Relaxed structures from a DFT study of self-trapped holes (a peroxide at charge +2) in amorphous In-Zn oxide (In:Zn = 1:1)

They can include metastable forms and reference structures, such as a clean host or a free molecule. Learned potentials proposed many of the starting structures, and made any amorphous part.

A periodic cell (In36O90Zn36, charge +2), relaxed in r2SCAN:
162
Lattice="12.8171 0 0 0 12.8171 0 0 0 12.8171" pbc="T T T"
O 12.807 1.073 0.111
In 1.877 2.216 0.244
In 8.004 2.373 0.234
O 11.345 6 0.252
O 1.312 6.22 0.35
O 12.501 8.993 0.368
O 3.972 2.662 0.503
O 4.686 10.542 0.53
O 9.841 3.307 0.612
Zn 8.07 7.121 0.671
O 7.424 9.044 0.832
In 6.418 11.81 0.849
Zn 11.077 10.226 0.851
O 1.274 11.366 1.012
In 3.264 12.048 1.003
In 5.48 4.6 1.052
Zn 12.656 7.155 1.158
In 5.341 8.502 1.324
Zn 2.505 4.981 1.423
O 6.45 6.45 1.525
Zn 9.622 0.007 1.584
O 1.112 3.653 1.643
Zn 1.047 9.555 1.566
O 3.321 7.87 1.674
In 10.176 4.936 1.76
O 11.314 11.944 1.884
O 6.411 2.848 2.003
O 2.368 0.921 2.052
O 8.073 11.608 2.109
In 0.349 0.194 2.171
O 9.252 6.844 2.275
O 4.98 12.641 2.255
In 4.404 1.969 2.429
O 2.69 9.02 2.392
O 10.292 9.518 2.543
O 4.028 4.583 2.629
In 8.144 9.568 2.72
O 8.903 1.396 2.899
O 0.097 7.942 2.948
O 5.852 9.527 3.121
Zn 7.469 6.101 3.231
O 8.533 4.46 3.309
O 11.458 4.842 3.412
O 12.32 1.645 3.498
Zn 7.563 2.764 3.556
In 0.402 3.665 3.605
In 10.904 7.773 3.566
In 11.301 10.97 3.802
Zn 5.235 11.328 3.758
Zn 8.155 12.704 3.857
Zn 1.766 8.078 3.976
O 0.414 11.777 4.01
Zn 10.457 1.574 4.07
O 4.055 2.155 4.396
O 1.786 5.109 4.549
In 3.937 5.459 4.475
O 6.057 6.471 4.499
Zn 5.325 8.314 4.579
O 8.263 8.857 4.615
O 10.021 12.399 4.645
O 3.458 7.516 4.827
In 9.864 4.854 4.92
O 6.791 11.937 4.875
Zn 1.913 11.194 5.141
O 3.875 11.475 5.146
Zn 0.183 0.81 5.204
Zn 3.623 0.572 5.268
O 10.349 6.798 5.26
O 11.223 9.473 5.252
O 6.982 2.053 5.395
O 10.178 2.865 5.528
O 1.483 9.321 5.585
O 0.415 2.948 5.712
Zn 7.35 10.247 5.686
Zn 5.201 2.759 5.822
O 1.837 0.268 6.003
O 5.705 9.364 6.167
O 4.821 4.591 6.268
O 8.197 4.827 6.296
In 9.446 8.389 6.331
Zn 6.928 0.232 6.546
In 1.203 4.776 6.518
In 6.576 6.069 6.522
In 10.192 12.044 6.727
O 11.827 0.532 6.841
In 8.375 2.838 6.815
In 2.961 8.18 6.817
In 12.572 9.372 6.858
Zn 4.728 10.998 6.915
O 8.852 10.44 6.959
O 4.253 1.483 7.131
In 11.646 2.679 7.147
O 8.754 0.68 7.253
O 7.809 7.583 7.442
O 2.168 6.365 7.527
O 4.907 6.942 7.547
In 2.159 1.534 7.646
O 11.046 8.139 7.725
O 12.295 4.756 7.767
O 6.239 11.785 7.848
Zn 5.802 8.657 7.954
O 3.672 9.742 7.973
O 2.295 3.675 8.062
O 11.582 10.934 8.1
In 3.91 5.153 8.211
O 1.103 8.774 8.341
O 9.974 3.035 8.357
O 7.111 2.517 8.559
Zn 7.822 10.89 8.628
O 0.278 1.962 8.656
Zn 5.209 1.988 8.699
In 11.746 6.548 8.856
O 1.95 12.606 8.921
In 12.555 12.678 9.026
In 9.032 1.388 9.308
Zn 10.734 9.542 9.264
In 2.136 10.309 9.391
Zn 1.784 7.167 9.473
In 8.251 7.323 9.499
In 0.677 3.783 9.604
O 4.762 3.761 9.647
O 8.821 9.436 9.624
O 6.786 5.878 9.735
O 9.951 5.99 9.802
O 6.18 8.675 9.815
O 8.354 12.349 9.938
Zn 10.103 4.095 10.047
O 0.464 5.859 10.141
O 3.489 6.239 10.127
O 10.967 0.656 10.247
In 6.909 3.906 10.176
Zn 3.321 0.096 10.34
O 5.064 0.964 10.35
Zn 5.312 6.949 10.371
O 11.547 8.192 10.428
O 3.614 11.046 10.586
O 0.351 11.102 10.577
Zn 6.637 12.71 10.719
O 8.723 2.882 10.845
O 11.791 3.693 11.032
O 1.967 8.573 10.953
Zn 3.544 4.386 11.107
In 5.047 9.85 11.217
Zn 0.12 9.2 11.298
Zn 9.865 12.21 11.272
O 1.79 3.578 11.399
Zn 10.559 6.968 11.589
O 8.67 7.484 11.72
In 8.322 9.576 11.701
O 6.769 10.975 11.674
Zn 5.149 1.969 12.027
Zn 0.808 12.235 12.043
O 2.582 0.378 12.112
In 11.106 2.055 12.137
Zn 0.126 5.075 12.062
O 4.899 7.962 12.108
O 10.056 10.563 12.126
O 6.433 3.624 12.197
In 2.912 7.221 12.255
O 6.645 0.782 12.592
O 9.508 0.766 12.666
O 3.869 5.372 12.759

A periodic cell (In36O90Zn36, charge +2), relaxed in HSE06:
162
Lattice="12.8171 0 0 0 12.8171 0 0 0 12.8171" pbc="T T T"
O 12.814 1.081 0.118
In 8.02 2.392 0.181
O 11.353 5.992 0.239
In 1.881 2.214 0.258
O 1.326 6.229 0.342
O 12.497 9.002 0.366
O 3.966 2.65 0.517
O 4.688 10.567 0.528
O 9.838 3.323 0.595
Zn 8.083 7.132 0.679
O 7.426 9.047 0.848
In 6.417 11.822 0.85
Zn 11.066 10.231 0.857
O 1.287 11.377 1.017
In 3.265 12.064 1.008
In 5.475 4.603 1.054
Zn 12.657 7.155 1.146
In 5.351 8.506 1.324
Zn 2.512 4.982 1.423
O 6.455 6.446 1.513
Zn 1.059 9.564 1.534
Zn 9.625 0.023 1.586
O 1.134 3.644 1.665
O 3.331 7.904 1.662
In 10.192 4.929 1.76
O 11.317 11.95 1.895
O 2.363 0.913 2.05
O 6.395 2.862 2.005
O 8.063 11.615 2.104
In 0.351 0.193 2.18
O 4.981 12.643 2.247
O 9.284 6.828 2.257
In 4.422 1.958 2.425
O 2.67 8.983 2.383
O 4.037 4.638 2.633
O 10.278 9.536 2.553
In 8.131 9.591 2.728
O 8.918 1.392 2.918
O 0.061 7.907 2.95
O 5.844 9.52 3.119
Zn 7.454 6.085 3.22
O 8.537 4.465 3.304
O 11.444 4.781 3.412
O 12.334 1.639 3.506
Zn 7.573 2.763 3.539
In 0.404 3.657 3.614
In 10.878 7.792 3.558
In 11.3 10.974 3.807
Zn 5.247 11.333 3.76
Zn 8.18 12.691 3.865
Zn 1.734 8.069 3.97
O 0.407 11.776 4.008
Zn 10.468 1.587 4.085
O 4.075 2.141 4.377
In 3.925 5.463 4.489
O 6.058 6.477 4.507
O 1.782 5.085 4.574
Zn 5.312 8.31 4.588
O 8.285 8.879 4.61
O 10.039 12.395 4.661
O 3.434 7.511 4.84
In 9.854 4.851 4.912
O 6.809 11.921 4.873
Zn 1.912 11.2 5.132
O 3.871 11.488 5.135
Zn 0.18 0.81 5.22
O 10.331 6.794 5.23
O 11.228 9.475 5.247
Zn 3.607 0.588 5.284
O 6.986 2.054 5.404
O 10.176 2.877 5.543
O 1.458 9.326 5.578
O 0.4 2.948 5.721
Zn 7.357 10.235 5.714
Zn 5.199 2.762 5.814
O 1.832 0.272 6.018
O 5.716 9.344 6.175
O 4.801 4.593 6.253
O 8.18 4.815 6.274
In 9.455 8.378 6.324
Zn 6.944 0.231 6.537
In 1.201 4.759 6.531
In 6.592 6.088 6.515
In 10.193 12.048 6.734
In 8.373 2.843 6.815
In 2.896 8.18 6.802
O 11.818 0.535 6.858
In 12.56 9.378 6.857
Zn 4.732 10.985 6.885
O 8.877 10.436 6.969
O 4.233 1.502 7.141
In 11.643 2.679 7.153
O 8.764 0.683 7.26
O 7.863 7.546 7.441
O 2.173 6.359 7.523
O 4.941 6.896 7.567
In 2.151 1.532 7.657
O 11.065 8.122 7.706
O 12.294 4.755 7.765
O 6.247 11.767 7.818
O 3.677 9.704 7.948
Zn 5.67 8.668 7.988
O 2.285 3.674 8.072
O 11.591 10.933 8.093
In 3.907 5.149 8.199
O 1.117 8.787 8.319
O 9.971 3.033 8.354
O 7.111 2.53 8.556
Zn 7.832 10.897 8.627
O 0.279 1.962 8.655
Zn 5.208 1.993 8.707
In 11.73 6.533 8.851
O 1.943 12.608 8.924
In 12.557 12.675 9.023
Zn 10.725 9.522 9.242
In 9.036 1.396 9.301
In 2.142 10.295 9.392
Zn 1.782 7.156 9.475
In 8.24 7.333 9.497
In 0.671 3.773 9.607
O 4.761 3.776 9.636
O 8.816 9.435 9.635
O 6.814 5.886 9.814
O 9.946 5.993 9.798
O 6.161 8.681 9.823
O 8.347 12.372 9.936
Zn 10.1 4.094 10.046
O 0.451 5.847 10.123
O 3.49 6.24 10.126
O 10.972 0.653 10.238
In 6.894 3.909 10.171
Zn 3.326 0.076 10.348
O 5.061 0.969 10.359
Zn 5.316 6.947 10.388
O 11.554 8.186 10.411
O 3.648 11.024 10.531
O 0.373 11.104 10.574
Zn 6.636 12.715 10.734
O 8.704 2.886 10.828
O 1.969 8.562 10.95
O 11.788 3.679 11.026
Zn 3.527 4.394 11.097
In 5.057 9.854 11.237
Zn 0.119 9.197 11.29
Zn 9.852 12.228 11.273
O 1.779 3.569 11.402
Zn 10.555 6.967 11.578
O 8.677 7.506 11.723
In 8.328 9.58 11.709
O 6.775 10.972 11.687
Zn 5.16 1.969 12.045
Zn 0.131 5.083 12.05
Zn 0.82 12.239 12.048
O 2.594 0.375 12.119
In 11.123 2.056 12.141
O 4.888 7.978 12.122
O 10.035 10.585 12.141
O 6.429 3.62 12.194
In 2.921 7.215 12.25
O 6.664 0.787 12.604
O 9.527 0.789 12.668
O 3.88 5.369 12.75

A periodic cell (In36O90Zn36), relaxed in r2SCAN:
162
Lattice="12.8171 0 0 0 12.8171 0 0 0 12.8171" pbc="T T T"
O 6.659 0.621 0.026
O 12.731 1.15 0.058
In 1.891 2.146 0.232
O 1.261 6.103 0.254
O 11.291 6.098 0.267
O 12.631 8.969 0.353
Zn 7.773 7.012 0.468
O 4.538 10.417 0.525
O 3.982 2.562 0.585
In 7.99 2.193 0.74
O 9.785 3.346 0.725
O 7.278 8.976 0.81
Zn 11.192 10.11 0.856
O 0.995 11.434 0.922
In 6.297 11.571 0.967
In 5.39 4.449 1.072
Zn 12.734 7.154 1.129
Zn 9.481 12.324 1.25
In 3.069 11.793 1.302
Zn 2.488 4.98 1.43
In 5.158 8.388 1.386
O 6.296 6.324 1.476
O 1.121 3.61 1.632
O 3.242 7.596 1.614
In 10.064 5.094 1.73
Zn 0.995 9.683 1.742
O 11.225 11.874 1.882
In 0.193 0.261 2.111
O 2.282 0.851 2.117
O 8.934 6.908 2.149
O 8.058 11.339 2.137
O 6.314 2.785 2.18
O 4.896 12.49 2.338
In 4.324 1.803 2.495
In 8.305 9.168 2.628
O 10.482 9.311 2.578
O 3.971 4.54 2.658
O 8.705 1.382 2.811
O 2.515 10.175 2.844
O 0.415 7.961 2.862
Zn 7.377 6.046 3.148
O 5.81 9.435 3.119
O 8.51 4.443 3.304
O 11.461 5.059 3.334
Zn 2.439 8.179 3.297
O 12.209 1.712 3.454
In 0.35 3.722 3.556
Zn 7.491 2.771 3.719
Zn 8.1 12.585 3.72
In 11.408 7.782 3.795
In 11.212 10.991 3.797
Zn 5.169 11.186 3.839
Zn 10.329 1.57 3.921
O 0.281 11.896 4.025
O 4.04 2.044 4.458
O 1.79 5.124 4.53
In 3.928 5.466 4.47
O 6.082 6.422 4.518
Zn 5.459 8.289 4.645
O 8.255 8.894 4.638
Zn 1.947 10.966 4.586
O 9.927 12.423 4.613
O 3.544 7.575 4.787
In 9.872 4.874 4.873
O 6.748 11.947 4.865
Zn 0.166 0.804 5.16
O 3.821 11.412 5.229
Zn 3.532 0.48 5.325
O 10.421 6.807 5.264
O 11.247 9.486 5.25
O 10.132 2.859 5.439
O 6.934 2.076 5.499
O 0.318 3.077 5.625
O 1.355 9.408 5.605
Zn 7.368 10.291 5.686
Zn 5.116 2.734 5.881
O 1.784 0.445 6.065
O 4.785 4.588 6.237
O 5.781 9.323 6.233
O 8.242 4.808 6.264
In 9.474 8.409 6.31
Zn 6.882 0.248 6.525
In 1.218 4.809 6.498
In 6.66 6.064 6.529
In 2.731 8.256 6.654
In 10.152 12.107 6.708
O 11.79 0.566 6.807
In 8.392 2.84 6.843
In 12.575 9.53 6.906
Zn 4.724 10.958 6.934
O 8.876 10.463 6.972
In 11.653 2.708 7.072
O 4.314 1.473 7.242
O 8.716 0.692 7.287
O 2.258 6.395 7.473
O 7.969 7.5 7.453
In 2.219 1.562 7.723
O 11.082 8.222 7.724
O 12.322 4.816 7.769
O 5.177 6.76 7.786
O 6.245 11.765 7.816
O 3.684 9.592 7.924
O 2.305 3.707 8.047
Zn 5.584 8.652 8.032
O 11.558 11.01 8.113
In 3.955 5.111 8.205
O 10.017 3.047 8.302
O 1.091 8.778 8.373
O 0.263 2.008 8.61
Zn 7.81 10.917 8.643
O 7.19 2.535 8.658
Zn 5.297 1.963 8.798
In 11.811 6.636 8.842
O 1.972 12.653 8.999
In 12.583 12.73 8.996
In 9.062 1.406 9.33
Zn 10.733 9.583 9.258
In 2.18 10.32 9.371
Zn 1.887 7.175 9.465
In 8.223 7.361 9.516
In 0.688 3.802 9.603
O 4.869 3.755 9.663
O 8.841 9.509 9.682
O 10.018 6.076 9.787
O 6.213 8.631 9.833
Zn 10.143 4.18 9.938
O 8.348 12.364 9.986
O 6.941 5.842 10.106
O 0.503 5.898 10.126
O 3.5 6.172 10.115
O 10.981 0.632 10.229
O 3.833 11.047 10.301
In 7.01 3.837 10.359
Zn 5.336 6.857 10.362
Zn 3.372 0.07 10.473
O 5.137 0.952 10.464
O 11.58 8.284 10.455
O 0.382 11.09 10.536
O 8.941 2.915 10.834
Zn 6.691 12.692 10.902
O 11.802 3.75 11.029
O 2.096 8.578 10.956
Zn 3.563 4.279 11.052
Zn 9.902 12.212 11.25
O 1.896 3.332 11.259
Zn 0.249 9.194 11.29
In 4.988 9.761 11.261
Zn 10.564 7.051 11.573
O 8.689 7.538 11.716
In 8.276 9.594 11.747
O 6.692 10.923 11.726
Zn 12.807 5.122 12.023
Zn 0.77 12.284 11.992
O 4.915 7.869 12.101
O 2.599 0.247 12.217
Zn 5.228 1.841 12.189
In 10.967 2.169 12.15
In 2.934 7.132 12.308
O 6.551 3.426 12.358
O 9.864 10.726 12.434
O 9.471 0.781 12.677
O 3.837 5.216 12.708

A periodic cell (In36O90Zn36, charge +1, net moment 1 μB), relaxed in r2SCAN:
162
Lattice="12.8171 0 0 0 12.8171 0 0 0 12.8171" pbc="T T T"
O 12.814 1.078 0.089
In 1.881 2.219 0.229
In 8.009 2.359 0.279
O 1.294 6.147 0.283
O 11.332 6.071 0.287
O 3.982 2.656 0.524
O 12.762 9.018 0.451
O 4.67 10.584 0.504
O 9.836 3.329 0.618
Zn 7.916 7.117 0.635
O 7.343 9.053 0.821
Zn 11.273 10.177 0.861
O 1.288 11.394 0.903
In 6.426 11.773 0.872
In 5.451 4.585 1.046
In 3.265 12.084 1.031
Zn 12.76 7.173 1.193
In 5.139 8.543 1.344
Zn 2.482 4.967 1.391
O 3.033 8.185 1.372
Zn 1.584 9.53 1.425
O 6.35 6.457 1.543
O 1.097 3.634 1.631
Zn 9.624 12.752 1.562
In 10.137 4.987 1.749
O 11.329 11.916 1.88
O 6.403 2.848 2.019
In 0.35 0.168 2.144
O 2.36 0.932 2.066
O 8.095 11.543 2.113
O 9.155 6.875 2.264
O 4.995 12.636 2.275
In 4.412 1.954 2.443
O 10.359 9.457 2.518
O 3.996 4.62 2.612
In 8.186 9.467 2.67
O 8.884 1.365 2.871
O 0.128 7.699 3.038
O 5.806 9.502 3.109
O 2.364 10.001 3.134
Zn 7.432 6.106 3.217
O 8.502 4.458 3.298
O 11.413 4.816 3.405
O 12.305 1.633 3.47
Zn 7.563 2.746 3.566
In 0.375 3.654 3.587
In 10.955 7.729 3.589
In 11.294 10.941 3.792
Zn 5.208 11.294 3.769
Zn 8.153 12.661 3.836
Zn 1.779 8.228 3.906
Zn 10.445 1.556 4.042
O 0.365 11.836 4.046
O 4.055 2.162 4.401
In 3.912 5.457 4.476
O 6.043 6.47 4.508
O 1.798 5.022 4.557
Zn 5.306 8.31 4.585
O 8.272 8.884 4.604
O 10.015 12.377 4.635
O 3.43 7.53 4.77
Zn 1.996 11.087 4.815
In 9.833 4.829 4.912
O 6.781 11.933 4.872
Zn 0.18 0.797 5.196
O 3.896 11.5 5.187
Zn 3.597 0.581 5.273
O 10.31 6.775 5.264
O 11.221 9.454 5.253
O 6.978 2.038 5.4
O 10.148 2.835 5.518
O 1.457 9.338 5.647
O 0.358 2.943 5.696
Zn 7.348 10.246 5.677
Zn 5.202 2.751 5.83
O 1.833 0.296 5.993
O 5.707 9.363 6.161
O 4.818 4.584 6.257
O 8.178 4.802 6.297
In 9.447 8.388 6.328
Zn 6.919 0.213 6.546
In 1.181 4.755 6.511
In 6.581 6.075 6.522
In 10.181 12.037 6.722
O 11.812 0.523 6.845
In 8.365 2.817 6.825
In 2.912 8.171 6.78
In 12.568 9.398 6.874
Zn 4.718 10.997 6.928
O 8.845 10.433 6.968
O 4.27 1.477 7.142
In 11.629 2.667 7.142
O 8.745 0.665 7.269
O 7.832 7.567 7.441
O 2.161 6.349 7.502
O 4.9 6.929 7.519
In 2.162 1.526 7.641
O 11.043 8.149 7.742
O 12.282 4.753 7.773
O 6.241 11.77 7.861
O 2.289 3.664 8.047
Zn 5.711 8.668 7.959
O 3.693 9.686 7.969
O 11.569 10.937 8.109
In 3.908 5.142 8.188
O 9.97 3.031 8.363
O 1.093 8.757 8.352
O 0.268 1.959 8.648
O 7.126 2.501 8.579
Zn 7.825 10.881 8.647
Zn 5.221 1.978 8.708
In 11.745 6.558 8.864
O 1.964 12.611 8.926
In 12.565 12.674 9.015
In 9.047 1.377 9.325
Zn 10.75 9.543 9.288
In 2.154 10.288 9.385
Zn 1.798 7.156 9.459
In 8.225 7.352 9.507
In 0.677 3.776 9.6
O 4.779 3.755 9.625
O 8.838 9.451 9.666
O 6.797 5.868 9.754
O 9.95 6.01 9.819
O 6.192 8.655 9.793
Zn 10.091 4.11 10.043
O 8.386 12.335 9.964
O 0.462 5.856 10.131
O 3.496 6.22 10.092
In 6.916 3.893 10.19
Zn 3.353 0.091 10.33
O 10.983 0.648 10.259
O 5.102 0.962 10.365
Zn 5.313 6.93 10.38
O 11.56 8.212 10.476
O 3.678 11.042 10.513
O 0.369 11.091 10.552
Zn 6.668 12.706 10.749
O 8.742 2.878 10.855
O 2.004 8.568 10.911
O 11.785 3.708 11.04
Zn 3.544 4.374 11.074
In 5.075 9.837 11.214
O 1.832 3.503 11.338
Zn 0.172 9.185 11.334
Zn 9.913 12.186 11.294
Zn 10.534 6.992 11.61
O 8.644 7.487 11.735
O 6.792 10.967 11.68
In 8.365 9.59 11.758
Zn 0.04 5.107 12.046
Zn 0.846 12.254 11.991
O 2.628 0.404 12.098
Zn 5.155 1.946 12.051
In 11.102 2.065 12.149
O 4.932 7.949 12.093
O 6.445 3.603 12.211
O 10.108 10.561 12.213
In 2.908 7.22 12.257
O 6.657 0.763 12.631
O 9.519 0.762 12.674
O 3.865 5.35 12.722

A periodic cell (In36O90Zn36, charge +1, net moment 1 μB), relaxed in HSE06:
162
Lattice="12.8171 0 0 0 12.8171 0 0 0 12.8171" pbc="T T T"
O 0.007 1.081 0.1
In 1.882 2.223 0.242
In 8.025 2.383 0.198
O 11.341 6.043 0.275
O 1.311 6.163 0.29
O 12.725 9.017 0.446
O 3.978 2.648 0.531
O 4.685 10.62 0.486
O 9.833 3.336 0.595
Zn 7.955 7.131 0.658
O 7.356 9.059 0.843
Zn 11.247 10.187 0.87
O 1.326 11.395 0.895
In 6.432 11.801 0.858
In 5.45 4.591 1.045
In 3.28 12.117 0.992
Zn 12.747 7.17 1.183
In 5.161 8.564 1.323
Zn 1.606 9.507 1.318
Zn 2.49 4.976 1.396
O 3.082 8.214 1.352
O 6.377 6.444 1.528
Zn 9.642 12.788 1.574
O 1.122 3.628 1.655
In 10.164 4.961 1.754
O 11.34 11.924 1.895
O 2.363 0.922 2.047
O 6.391 2.862 2.011
O 8.084 11.575 2.104
In 0.373 0.144 2.158
O 9.208 6.843 2.252
O 4.999 12.645 2.255
In 4.432 1.947 2.432
O 10.324 9.49 2.533
O 4.008 4.681 2.614
In 8.157 9.527 2.687
O 8.917 1.369 2.902
O 0.056 7.659 3.047
O 5.779 9.515 3.104
O 2.242 9.994 3.149
Zn 7.418 6.087 3.207
O 8.506 4.462 3.301
O 11.4 4.728 3.41
O 12.338 1.614 3.482
Zn 7.575 2.744 3.54
In 0.386 3.636 3.6
In 10.885 7.748 3.567
In 11.306 10.939 3.804
Zn 5.233 11.332 3.776
Zn 8.194 12.661 3.853
Zn 1.668 8.2 3.956
O 0.38 11.799 4.036
Zn 10.477 1.572 4.062
O 4.072 2.149 4.375
In 3.889 5.479 4.48
O 6.037 6.485 4.509
O 1.789 5.012 4.579
Zn 5.285 8.315 4.584
O 8.283 8.893 4.593
O 10.045 12.371 4.654
O 3.385 7.547 4.773
In 9.828 4.823 4.908
O 6.816 11.921 4.872
Zn 1.985 11.114 4.963
Zn 0.179 0.774 5.209
O 10.286 6.771 5.235
O 3.913 11.518 5.19
Zn 3.597 0.599 5.293
O 11.216 9.457 5.264
O 6.981 2.041 5.406
O 10.152 2.846 5.539
O 0.355 2.941 5.712
O 1.416 9.326 5.676
Zn 7.353 10.232 5.701
Zn 5.197 2.763 5.809
O 1.835 0.289 6.01
O 4.792 4.592 6.232
O 5.713 9.347 6.164
O 8.162 4.79 6.279
In 9.451 8.376 6.32
Zn 6.939 0.214 6.54
In 1.177 4.741 6.524
In 6.589 6.083 6.503
In 10.187 12.032 6.73
In 8.366 2.82 6.822
In 2.866 8.165 6.783
O 11.811 0.516 6.864
In 12.543 9.384 6.899
Zn 4.729 10.982 6.918
O 8.865 10.425 6.974
O 4.245 1.508 7.144
In 11.631 2.661 7.148
O 8.762 0.666 7.271
O 7.867 7.535 7.437
O 2.164 6.34 7.494
O 4.926 6.891 7.523
In 2.148 1.528 7.648
O 11.043 8.121 7.735
O 12.279 4.751 7.774
O 6.255 11.759 7.841
O 3.671 9.67 7.944
Zn 5.646 8.654 7.966
O 2.277 3.664 8.059
O 11.57 10.93 8.114
In 3.902 5.139 8.173
O 9.971 3.025 8.359
O 1.09 8.753 8.364
O 7.126 2.512 8.569
Zn 7.838 10.885 8.647
O 0.266 1.959 8.65
Zn 5.218 1.987 8.706
In 11.728 6.536 8.867
O 1.952 12.615 8.922
In 12.566 12.669 9.014
In 9.055 1.383 9.314
Zn 10.738 9.519 9.283
In 2.152 10.263 9.399
Zn 1.795 7.143 9.48
In 8.22 7.356 9.504
In 0.67 3.765 9.605
O 4.776 3.769 9.611
O 8.831 9.444 9.675
O 6.82 5.876 9.808
O 9.942 6.004 9.818
O 6.183 8.664 9.781
Zn 10.094 4.101 10.045
O 8.382 12.359 9.957
O 0.449 5.841 10.118
O 3.501 6.22 10.078
In 6.898 3.899 10.173
Zn 3.355 0.071 10.321
O 10.989 0.644 10.251
O 5.096 0.965 10.361
Zn 5.317 6.932 10.386
O 11.56 8.194 10.464
O 3.694 11.02 10.479
O 0.386 11.09 10.551
Zn 6.666 12.713 10.747
O 8.715 2.879 10.834
O 2.005 8.555 10.932
O 11.784 3.689 11.038
Zn 3.524 4.393 11.062
In 5.094 9.844 11.209
Zn 0.162 9.173 11.33
Zn 9.897 12.203 11.295
O 1.813 3.513 11.351
Zn 10.53 6.978 11.606
O 8.652 7.506 11.739
O 6.805 10.966 11.682
In 8.371 9.589 11.764
Zn 0.064 5.109 12.041
Zn 0.855 12.26 11.995
O 2.634 0.42 12.083
Zn 5.161 1.955 12.051
O 4.947 7.972 12.086
In 11.127 2.059 12.155
O 6.436 3.606 12.195
O 10.093 10.575 12.211
In 2.936 7.226 12.28
O 6.673 0.776 12.621
O 9.538 0.782 12.675
O 3.881 5.351 12.71

A periodic cell (In36O90Zn36), relaxed in r2SCAN:
162
Lattice="12.8171 0 0 0 12.8171 0 0 0 12.8171" pbc="T T T"
O 6.662 0.637 0.045
O 12.742 1.109 0.07
In 1.881 2.134 0.233
O 1.248 6.074 0.234
O 11.272 6.116 0.28
O 12.734 8.923 0.333
Zn 7.663 7.055 0.452
O 4.557 10.477 0.501
O 3.97 2.585 0.606
O 9.789 3.344 0.733
In 7.998 2.192 0.76
O 7.258 9.031 0.808
Zn 11.355 10.102 0.878
O 1.055 11.364 0.911
In 6.333 11.571 0.978
In 5.37 4.477 1.084
Zn 12.749 7.131 1.162
Zn 9.527 12.252 1.211
In 3.102 11.838 1.324
Zn 2.439 4.935 1.392
O 2.965 8 1.449
In 5.048 8.468 1.382
Zn 1.461 9.492 1.42
O 6.191 6.403 1.499
O 1.082 3.583 1.627
In 10.032 5.11 1.728
O 11.268 11.852 1.879
In 0.225 0.213 2.127
O 2.287 0.857 2.132
O 8.867 6.914 2.104
O 8.095 11.333 2.139
O 6.29 2.822 2.203
O 4.932 12.511 2.351
In 4.345 1.8 2.506
O 3.925 4.66 2.633
In 8.351 9.144 2.598
O 10.524 9.284 2.563
O 8.68 1.412 2.833
O 0.428 7.843 2.905
O 2.594 10.256 2.905
Zn 7.335 6.075 3.14
O 5.756 9.44 3.112
O 8.476 4.473 3.299
O 11.428 5.037 3.334
O 12.205 1.698 3.441
Zn 2.294 8.288 3.468
In 0.322 3.71 3.558
Zn 7.48 2.791 3.735
Zn 8.103 12.586 3.709
In 11.436 7.771 3.82
In 11.227 10.975 3.792
Zn 5.122 11.178 3.849
Zn 10.327 1.568 3.912
O 0.269 11.913 4.066
O 4.013 2.095 4.457
O 1.768 5.104 4.547
In 3.895 5.467 4.493
O 6.062 6.422 4.535
Zn 5.453 8.29 4.638
O 8.249 8.898 4.613
Zn 1.945 11.014 4.605
O 9.933 12.412 4.6
O 3.531 7.578 4.78
In 9.847 4.868 4.87
O 6.741 11.952 4.852
Zn 0.152 0.825 5.173
Zn 3.525 0.523 5.336
O 10.385 6.806 5.251
O 11.24 9.48 5.251
O 3.821 11.457 5.271
O 10.113 2.854 5.442
O 6.919 2.079 5.509
O 1.364 9.363 5.541
O 0.291 3.066 5.629
Zn 7.366 10.296 5.658
Zn 5.112 2.741 5.892
O 1.776 0.46 6.075
O 4.771 4.593 6.248
O 5.778 9.334 6.222
O 8.225 4.804 6.272
In 9.454 8.406 6.303
Zn 6.886 0.242 6.516
In 1.196 4.799 6.508
In 6.646 6.062 6.539
In 2.741 8.26 6.667
In 10.148 12.103 6.697
O 11.778 0.567 6.824
In 8.38 2.837 6.854
In 12.58 9.518 6.879
Zn 4.733 10.977 6.949
O 8.865 10.46 6.964
In 11.633 2.707 7.083
O 8.715 0.69 7.29
O 4.303 1.488 7.252
O 2.245 6.395 7.473
O 7.952 7.505 7.462
In 2.21 1.566 7.74
O 11.077 8.21 7.707
O 12.298 4.811 7.767
O 5.152 6.77 7.782
O 6.25 11.782 7.83
O 3.692 9.603 7.925
Zn 5.594 8.658 8.017
O 2.29 3.713 8.058
O 11.562 11 8.095
In 3.943 5.11 8.212
O 10.003 3.05 8.318
O 1.1 8.8 8.331
O 0.253 2.009 8.618
Zn 7.813 10.926 8.647
O 7.183 2.537 8.669
Zn 5.295 1.961 8.808
In 11.766 6.617 8.84
O 1.975 12.658 9.012
In 12.58 12.725 8.995
Zn 10.721 9.578 9.227
In 9.062 1.404 9.339
Zn 1.853 7.164 9.427
In 2.186 10.323 9.371
In 8.197 7.372 9.531
In 0.678 3.796 9.62
O 4.86 3.758 9.671
O 8.836 9.518 9.691
O 9.985 6.065 9.807
O 6.203 8.625 9.825
Zn 10.122 4.168 9.967
O 8.367 12.362 9.999
O 6.917 5.845 10.115
O 0.475 5.895 10.12
O 3.477 6.175 10.119
O 10.988 0.636 10.234
O 3.839 11.049 10.306
In 6.998 3.838 10.374
Zn 5.314 6.866 10.363
O 11.542 8.274 10.442
Zn 3.387 0.073 10.479
O 5.15 0.965 10.485
O 0.382 11.085 10.528
O 8.917 2.904 10.852
O 2.067 8.576 10.895
Zn 6.713 12.715 10.918
O 11.79 3.736 11.045
Zn 3.557 4.28 11.063
Zn 0.219 9.18 11.249
O 1.905 3.31 11.255
In 5.029 9.781 11.251
Zn 9.932 12.198 11.251
Zn 10.529 7.056 11.587
O 8.652 7.546 11.726
O 6.731 10.939 11.724
In 8.328 9.618 11.774
Zn 12.756 5.135 12.023
Zn 0.805 12.249 12.002
O 4.886 7.892 12.106
O 2.619 0.258 12.225
Zn 5.225 1.857 12.213
In 10.982 2.147 12.179
In 2.892 7.134 12.247
O 6.544 3.448 12.384
O 9.955 10.709 12.452
O 9.479 0.764 12.691
O 3.821 5.246 12.711
